Relaxed point defects in W5N6 (P63/mcm)

Each is one defect in a periodic cell, named by the atoms that it adds and removes. Nearby atoms may have rearranged, and its site needn't be the most stable one. Unless it was free, the lattice is the bulk crystal's, which may come from another functional.

One interstitial Si atom (N48SiW40), relaxed in r2SCAN with the lattice free:
89
Lattice="4.8761 8.4456 0 4.8761 -8.4456 0 0 0 -11.3237" pbc="T T T"
W 4.846 -5.655 -11.321
W 4.846 -2.811 -11.321
W 7.311 -1.387 -11.321
W 2.435 1.367 -11.321
W 4.899 2.789 -11.321
W 4.899 5.636 -11.321
N 4.046 -4.233 -9.852
N 6.489 -2.81 -9.882
N 4.067 1.386 -9.852
N 1.613 2.79 -9.882
N 4.078 4.213 -9.882
N 4.067 7.04 -9.852
N 1.636 -2.821 -9.836
N 4.05 -1.408 -9.836
N 1.618 -0.024 -9.836
N 6.495 0.004 -9.836
N 8.926 1.387 -9.836
N 6.512 2.801 -9.836
W 2.435 4.213 -8.579
W 4.866 -5.643 -8.525
W 4.866 -2.823 -8.525
W 2.435 -1.418 -8.486
W 7.312 -1.41 -8.525
W 4.874 -0.012 -8.491
W 2.436 1.39 -8.525
W 7.311 1.397 -8.486
W 4.879 2.8 -8.525
W 7.309 4.213 -8.491
W 4.879 5.625 -8.525
W 4.874 8.437 -8.491
N 6.488 -2.808 -7.267
N 1.612 2.788 -7.267
N 4.08 4.213 -7.267
N 4.077 -4.233 -7.168
N 4.051 1.413 -7.168
N 4.051 7.013 -7.168
N 4.068 -7.031 -7.144
N 4.068 -1.435 -7.144
N 1.633 0.005 -7.144
N 6.509 -0.026 -7.144
N 6.479 2.803 -7.144
N 6.479 5.622 -7.144
W 4.918 -5.634 -5.683
W 4.918 -2.832 -5.683
W 7.294 -1.46 -5.683
W 2.435 -1.418 -5.665
W 2.418 1.44 -5.683
W 7.311 1.397 -5.665
W 4.845 2.841 -5.683
W 4.845 5.584 -5.683
Si 2.435 4.213 -5.263
N 3.277 -5.642 -4.182
N 3.277 -2.824 -4.182
N 5.69 -1.426 -4.163
N 3.232 0.015 -4.182
N 8.108 -0.035 -4.182
N 0.814 1.405 -4.163
N 5.672 1.423 -4.182
N 5.676 4.213 -4.163
N 5.672 7.002 -4.182
N 5.72 -4.233 -4.078
N 3.23 2.835 -4.078
N 3.23 5.59 -4.078
W 4.871 -5.655 -2.805
W 2.445 -4.233 -2.842
W 4.871 -2.811 -2.805
W 2.435 -1.418 -2.847
W 7.3 -1.409 -2.805
W 4.868 -0.002 -2.842
W 2.423 1.389 -2.805
W 7.311 1.397 -2.847
W 4.886 2.81 -2.805
W 4.886 5.615 -2.805
W 4.868 8.427 -2.842
W 2.435 4.213 -2.654
N 3.239 -2.819 -1.496
N 0.819 -1.414 -1.496
N 5.675 -1.4 -1.481
N 3.246 -0.02 -1.496
N 8.122 0 -1.496
N 0.799 1.38 -1.481
N 5.695 1.394 -1.496
N 8.115 2.799 -1.496
N 5.705 4.213 -1.481
N 5.662 -4.233 -1.424
N 3.259 2.785 -1.424
N 3.259 5.64 -1.424
W 2.435 -1.418 -0.002
W 7.311 1.397 -0.002
